Relaxed crystal structures

BaInGeF (P4/nmm), relaxed in HSE06:
{"group": "P4/nmm", "origin": 2, "cell": {"a": 4.486, "c": 9.694}, "sites": [["Ba", "2c", 0.25, 0.25, 0.3512], ["In", "2a", 0.75, 0.25, 0], ["Ge", "2c", 0.25, 0.25, 0.8217], ["F", "2b", 0.75, 0.25, 0.5]]}

BaInGeF (P3m1), relaxed in HSE06:
{"group": "P3m1", "cell": {"a": 4.496, "c": 5.947}, "sites": [["Ba", "1a", 0, 0, 0], ["In", "1c", "2/3", "1/3", 0.5104], ["Ge", "1b", "1/3", "2/3", 0.4464], ["F", "1c", "2/3", "1/3", 0.9617]]}

In2Ge2O7 (C2/m), relaxed in HSE06:
{"group": "C2/m", "cell": {"a": 10.663, "b": 8.846, "c": 9.9, "beta": 142.37}, "sites": [["In", "4g", 0, 0.3079, 0], ["In", "4h", 0, 0.3084, 0.5], ["Ge", "4i", 0.2311, 0, 0.0267], ["Ge", "4i", 0.2356, 0, 0.5347], ["O", "4i", 0.0071, 0, 0.7434], ["O", "4i", 0.4157, 0, 0.0548], ["O", "4i", 0.402, 0, 0.5376], ["O", "8j", 0.2371, 0.1634, 0.1316], ["O", "8j", 0.2399, 0.1656, 0.636]]}
